Relaxed structures from a DFT study of an ordered monolayer of the carboxylic acid C13H10O2 (R-COOH → RCOO* + H*, R = biphenyl-4-yl, H* on a surface anion) on bare monoclinic HfO2(-111)

They can include metastable forms, forms that only their symmetry keeps from distorting, and reference structures, such as a clean host or a free molecule. Many lattices were held, and may come from another functional. Learned potentials proposed many of the starting structures, and made any amorphous part.

A slab (26 C, 20 H, 12 Hf and 28 O atoms), relaxed in rev-vdW-DF2 with the first 12 atoms held:
86
Lattice="6.2653 3.6776 0 -5.6051 3.6776 0 0 0 42" pbc="T T F"
O -3.946 3.174 1
O 4.985 4.093 1.448
O -1.22 4.177 1.553
Hf -2.428 2.306 1.904
O 2.559 4.306 1.949
O 1.771 1.988 2.136
Hf 3.791 2.556 2.16
Hf 0.645 3.773 2.445
Hf -5.026 3.994 2.425
O 0.221 5.776 2.943
O -0.571 2.208 3.154
O -3.358 3.061 3.492
O 3.734 2.899 4.127
O 1.032 3.852 4.504
O 0.229 0.267 4.737
Hf -0.122 5.71 5.058
O -1.388 4.098 5.219
Hf -0.282 2.258 5.287
Hf -3.333 3.494 5.48
O -2.217 1.677 5.556
Hf 2.787 3.778 5.751
O 1.781 1.822 6.012
O 1.64 5.602 6.274
O 4.475 2.877 6.633
O -0.251 2.657 7.331
O -2.992 3.607 7.663
O 2.412 3.655 7.855
Hf 1.445 1.712 8.117
O 0.201 0.119 8.337
Hf 1.969 5.652 8.426
O -0.003 5.058 8.648
Hf 4.512 3.277 8.661
Hf -1.267 3.466 8.955
O -2.284 1.566 9.079
O -2.44 5.37 9.411
O 0.486 2.537 9.787
H -2.711 5.344 10.46
O 1.713 5.966 10.514
H 0.528 2.269 10.722
O 5.216 3.107 10.771
O -1.558 3.447 11.132
C 0.659 6.211 11.216
O -3.04 5.028 11.77
C -2.294 4.022 12.016
H 2.407 4.467 12.265
C 0.708 5.751 12.625
H -0.69 2.062 13.005
C 1.689 4.823 13.008
H 4.612 3.223 13.275
C -2.243 3.501 13.408
C -0.214 6.197 13.579
C -1.341 2.495 13.769
H 1.816 1.149 14.11
C 1.744 4.361 14.315
C -3.082 4.041 14.392
H 2.521 3.638 14.567
C -0.133 5.75 14.894
C -1.266 2.055 15.086
H -0.541 1.275 15.323
C 0.845 4.819 15.3
H -0.865 6.124 15.613
C -3.011 3.591 15.704
C -2.095 2.59 16.093
H 2.522 2.9 16.335
H -3.681 4.04 16.44
C 0.937 4.342 16.703
C 1.865 3.351 17.081
H -0.369 0.734 17.17
C -1.999 2.132 17.503
H -0.625 5.636 17.483
C 0.112 4.866 17.716
C -1.053 1.17 17.902
H -3.612 3.385 18.248
C 1.973 2.917 18.4
C -2.846 2.65 18.503
H 2.711 2.152 18.657
C 0.212 4.427 19.035
C -0.947 0.758 19.229
C 1.147 3.454 19.389
H 6.068 3.687 19.5
C -2.741 2.243 19.829
H -0.452 4.851 19.794
C -1.787 1.295 20.205
H 1.226 3.112 20.423
H -3.419 2.664 20.577
H 4.562 4.652 21.246

A slab (26 C, 20 H, 12 Hf and 28 O atoms), relaxed in rev-vdW-DF2 with the first 12 atoms held:
86
Lattice="6.2653 3.6776 0 -5.6051 3.6776 0 0 0 42" pbc="T T F"
O -3.946 3.174 1
O 4.985 4.093 1.448
O -1.22 4.177 1.553
Hf -2.428 2.306 1.904
O 2.559 4.306 1.949
O 1.771 1.988 2.136
Hf 3.791 2.556 2.16
Hf 0.645 3.773 2.445
Hf -5.026 3.994 2.425
O 0.221 5.776 2.943
O -0.571 2.208 3.154
O -3.358 3.061 3.492
O 3.738 2.914 4.13
O 1.041 3.862 4.505
O 0.224 0.263 4.742
Hf -0.12 5.707 5.055
O -1.395 4.097 5.173
Hf -0.284 2.263 5.282
Hf -3.333 3.506 5.479
O -2.212 1.675 5.583
Hf 2.787 3.769 5.766
O 1.769 1.83 6.011
O 1.642 5.604 6.291
O 4.453 2.81 6.646
O -0.207 2.76 7.301
O -2.988 3.672 7.637
O 2.395 3.649 7.892
Hf 1.438 1.738 8.143
O 0.192 0.131 8.331
Hf 2.001 5.687 8.416
Hf 4.511 3.282 8.665
O -2.214 1.583 8.836
Hf -1.268 3.499 8.911
O 0.07 5.09 8.856
O -2.443 5.355 9.439
O 0.39 2.467 9.842
O 2.232 6.303 10.438
H 0.07 1.796 10.479
H 3.113 1.895 10.504
O 4.825 3.528 10.816
O -1.923 3.175 11.001
C -3.076 2.72 11.295
O 3.28 2.264 11.855
C 4.286 3.041 11.882
H 1.237 4.712 12.065
H 0.138 1.033 12.383
C -3.367 2.278 12.671
C 1.83 5.079 12.907
C 4.881 3.408 13.197
C -0.289 0.599 13.289
H -1.756 3.405 13.549
C -2.589 2.725 13.747
C 1.544 4.666 14.201
H 3.5 2.193 14.304
C 4.356 2.868 14.377
H 0.724 3.96 14.351
C 0.274 0.904 14.521
H 1.126 1.587 14.543
C -2.905 2.334 15.04
C 2.28 5.142 15.302
C 4.925 3.168 15.61
C -0.223 0.342 15.715
H -2.308 2.725 15.866
H 2.284 1.353 16.161
H -0.06 4.014 16.201
H 4.507 2.707 16.506
C 1.918 4.769 16.688
C 0.445 0.58 17.016
C 0.661 4.212 16.998
C 1.757 1.09 17.079
H -2.47 1.735 17.563
C 2.805 4.998 17.757
C -0.182 0.258 18.235
H 5.065 3.544 18.239
C 0.302 3.925 18.313
C -3.191 4.925 18.296
H -2.174 5.324 18.314
H -0.675 3.48 18.521
C 2.448 4.709 19.072
C 1.189 4.179 19.359
C 0.472 0.423 19.454
C -3.826 4.588 19.492
H 3.161 4.907 19.878
H -0.042 0.154 20.381
H 0.907 3.948 20.389
H -3.308 4.715 20.447

A slab (26 C, 20 H, 12 Hf and 28 O atoms), relaxed in rev-vdW-DF2 with the first 12 atoms held:
86
Lattice="6.2653 3.6776 0 -5.6051 3.6776 0 0 0 42" pbc="T T F"
O -3.946 3.174 1
O 4.985 4.093 1.448
O -1.22 4.177 1.553
Hf -2.428 2.306 1.904
O 2.559 4.306 1.949
O 1.771 1.988 2.136
Hf 3.791 2.556 2.16
Hf 0.645 3.773 2.445
Hf -5.026 3.994 2.425
O 0.221 5.776 2.943
O -0.571 2.208 3.154
O -3.358 3.061 3.492
O 3.737 2.927 4.125
O 1.039 3.854 4.5
O 0.234 0.277 4.742
Hf -0.12 5.704 5.045
O -1.403 4.1 5.172
Hf -0.282 2.268 5.277
Hf -3.349 3.496 5.496
O -2.204 1.675 5.592
Hf 2.768 3.803 5.759
O 1.791 1.833 6.058
O 1.606 5.608 6.304
O 4.456 2.818 6.621
O -0.179 2.843 7.277
O -2.987 3.517 7.626
O 2.499 3.805 7.869
Hf 1.445 1.733 8.161
O 0.179 0.167 8.289
Hf 4.495 3.235 8.593
Hf 2.025 5.731 8.572
Hf -1.219 3.663 8.839
O 0.105 5.215 8.926
O -2.055 1.667 9.11
O -2.371 5.393 9.139
O 0.404 2.573 9.787
H -1.827 1.513 10.059
H 0.942 3.206 10.327
O -3.945 3.324 10.356
O 2.178 4.364 10.551
O 4.246 3.524 10.925
O -1.801 3.523 10.997
C -3.045 3.422 11.266
C 3.047 3.79 11.301
H 0.141 0.389 12.347
H 0.706 4.445 12.458
C -3.453 3.358 12.688
C 2.611 3.453 12.681
C -4.747 3.708 13.092
C 1.362 3.898 13.14
H -1.207 6.043 13.189
H -1.533 2.6 13.316
C 3.44 2.741 13.557
C -2.543 2.872 13.637
C -5.112 3.582 14.429
C 0.977 3.674 14.453
H 5.744 3.87 14.712
H 0.008 4.062 14.773
C 3.045 2.521 14.873
C -2.932 2.708 14.96
C 1.81 2.994 15.364
C -4.227 3.056 15.394
H -1.887 5.641 15.527
H -2.204 2.301 15.665
H -0.549 3.738 16.573
H 5.326 3.895 16.619
C 1.4 2.794 16.777
C 1.62 6.534 16.805
C 0.148 3.24 17.249
C 0.389 7.022 17.285
H 3.394 5.427 17.401
H -2.373 5.484 17.404
C 2.25 2.17 17.71
C 2.442 5.851 17.724
C -0.232 3.073 18.578
C 0.004 6.844 18.612
H -1.212 3.431 18.905
H 4.648 3.563 18.949
C 1.873 2.006 19.042
C 2.063 5.681 19.053
C 0.629 2.455 19.486
C 0.839 6.175 19.507
H 2.557 1.511 19.737
H 2.721 5.137 19.736
H 0.331 2.318 20.528
H 0.537 6.035 20.548

A slab (13 C, 10 H, 12 Hf and 26 O atoms), relaxed in rev-vdW-DF2 with the first 12 atoms held:
61
Lattice="6.2653 3.6776 0 -5.6051 3.6776 0 0 0 42" pbc="T T F"
O -3.946 3.174 1
O 4.985 4.093 1.448
O -1.22 4.177 1.553
Hf -2.428 2.306 1.904
O 2.559 4.306 1.949
O 1.771 1.988 2.136
Hf 3.791 2.556 2.16
Hf 0.645 3.773 2.445
Hf -5.026 3.994 2.425
O 0.221 5.776 2.943
O -0.571 2.208 3.154
O -3.358 3.061 3.492
O 3.732 2.91 4.136
O 1.037 3.848 4.504
O 0.233 0.27 4.737
Hf -0.129 5.708 5.069
O -1.395 4.103 5.208
Hf -0.276 2.254 5.265
Hf -3.345 3.498 5.477
O -2.213 1.682 5.566
Hf 2.789 3.781 5.776
O 1.784 1.828 6.055
O 1.63 5.594 6.286
O 4.479 2.88 6.657
O -0.217 2.728 7.282
O -3.03 3.572 7.608
O 2.429 3.684 7.908
Hf 1.491 1.724 8.183
O 0.197 0.164 8.402
Hf 1.978 5.686 8.464
Hf 4.478 3.23 8.714
O 0.046 5.088 8.669
Hf -1.269 3.499 8.776
O -2.273 1.63 9.148
O -2.382 5.288 9.331
O 0.383 2.63 9.829
O 1.799 6.217 10.57
H 0.335 2.143 10.674
O 5.251 3.225 10.804
C 0.875 6.903 11.141
H -2.864 3.753 11.898
C 0.654 0.516 12.188
C -3.58 4.404 12.403
H -1.345 1.189 12.658
C -0.277 1.356 12.825
C 2.46 1.789 13.184
H -2.074 5.669 13.264
C 0.164 2.406 13.628
C 1.54 2.661 13.797
H 0.431 5.142 13.884
H -0.572 3.042 14.128
C 1.324 5.056 14.51
C 2.018 3.834 14.559
H -5.013 3.444 15.129
C 1.792 6.173 15.201
C 3.198 3.767 15.323
H 3.744 2.822 15.392
C -3.301 2.413 15.957
C 3.665 4.883 16.015
H -2.933 3.29 16.495
H -1.686 1.13 16.609

A slab (13 C, 10 H, 12 Hf and 26 O atoms), relaxed in rev-vdW-DF2 with the first 12 atoms held:
61
Lattice="6.2653 3.6776 0 -5.6051 3.6776 0 0 0 42" pbc="T T F"
O -3.946 3.174 1
O 4.985 4.093 1.448
O -1.22 4.177 1.553
Hf -2.428 2.306 1.904
O 2.559 4.306 1.949
O 1.771 1.988 2.136
Hf 3.791 2.556 2.16
Hf 0.645 3.773 2.445
Hf -5.026 3.994 2.425
O 0.221 5.776 2.943
O -0.571 2.208 3.154
O -3.358 3.061 3.492
O 3.734 2.906 4.124
O 1.034 3.856 4.502
O 0.229 0.274 4.739
Hf -0.11 5.705 5.031
O -1.39 4.1 5.199
Hf -0.286 2.263 5.309
Hf -3.339 3.506 5.491
O -2.214 1.676 5.583
Hf 2.761 3.791 5.742
O 1.783 1.825 6.04
O 1.626 5.615 6.286
O 4.474 2.854 6.597
O -0.213 2.761 7.336
O -2.982 3.576 7.654
O 2.407 3.698 7.824
Hf 1.488 1.735 8.18
O 0.218 0.14 8.367
Hf 4.504 3.238 8.54
Hf 2.044 5.682 8.467
Hf -1.249 3.533 8.942
O 0.113 5.136 8.905
O -2.213 1.509 9.05
O -2.344 5.401 9.257
O 0.461 2.573 9.834
O -4.095 2.809 10.516
H 0.432 2.195 10.732
O -1.967 3.407 11.023
C -3.227 3.422 11.233
H 6.068 3.681 12.031
C -3.757 4.317 12.3
C 0.464 0.715 12.534
H -1.83 5.174 12.743
C -2.905 5.236 12.928
C -0.058 1.715 13.348
H -1.141 1.8 13.469
C 2.174 2.556 13.742
C 0.786 2.666 13.952
H 1.64 5.247 14.063
H 2.85 3.261 14.231
C 0.8 5.048 14.734
C 0.229 3.763 14.771
C 0.282 6.082 15.513
H 0.736 7.075 15.46
C -0.888 3.553 15.6
H -1.341 2.559 15.651
C -0.82 5.854 16.341
C -1.406 4.587 16.378
H 4.38 2.986 16.954
H -2.27 4.401 17.02

A slab (13 C, 10 H, 12 Hf and 26 O atoms), relaxed in rev-vdW-DF2 with the first 12 atoms held:
61
Lattice="6.2653 3.6776 0 -5.6051 3.6776 0 0 0 42" pbc="T T F"
O -3.946 3.174 1
O 4.985 4.093 1.448
O -1.22 4.177 1.553
Hf -2.428 2.306 1.904
O 2.559 4.306 1.949
O 1.771 1.988 2.136
Hf 3.791 2.556 2.16
Hf 0.645 3.773 2.445
Hf -5.026 3.994 2.425
O 0.221 5.776 2.943
O -0.571 2.208 3.154
O -3.358 3.061 3.492
O 3.734 2.915 4.135
O 1.038 3.847 4.503
O 0.233 0.271 4.737
Hf -0.129 5.707 5.067
O -1.397 4.103 5.196
Hf -0.276 2.256 5.265
Hf -3.347 3.499 5.477
O -2.211 1.682 5.576
Hf 2.788 3.781 5.776
O 1.785 1.829 6.056
O 1.63 5.595 6.283
O 4.476 2.869 6.658
O -0.206 2.757 7.276
O -3.023 3.58 7.608
O 2.425 3.689 7.913
Hf 1.492 1.732 8.185
O 0.201 0.17 8.373
Hf 1.989 5.695 8.461
Hf 4.486 3.24 8.71
O 0.063 5.085 8.711
Hf -1.265 3.513 8.774
O -2.265 1.633 9.134
O -2.376 5.303 9.322
O 0.322 2.559 9.869
H 0.017 1.845 10.462
O 1.808 6.185 10.559
O 5.288 3.285 10.77
C 0.849 6.714 11.229
H -3.059 2.81 12.514
C -5.109 3.46 12.621
H 4.774 4.201 13.005
C -3.815 3.294 13.136
C -0.481 0.414 13.406
C -3.499 3.77 14.402
C -0.161 0.888 14.672
H -2.476 3.676 14.773
C 1.141 0.748 15.19
H -0.934 1.36 15.284
H 0.301 3.084 16.3
C 1.498 1.293 16.516
C 0.969 2.52 16.955
H -2.816 3.319 17.052
C -3.216 4.288 17.362
C 1.324 3.047 18.197
H 0.914 4.01 18.511
C -2.865 4.814 18.604
C 2.21 2.357 19.026
H -2.179 4.261 19.25
H 2.488 2.77 19.998
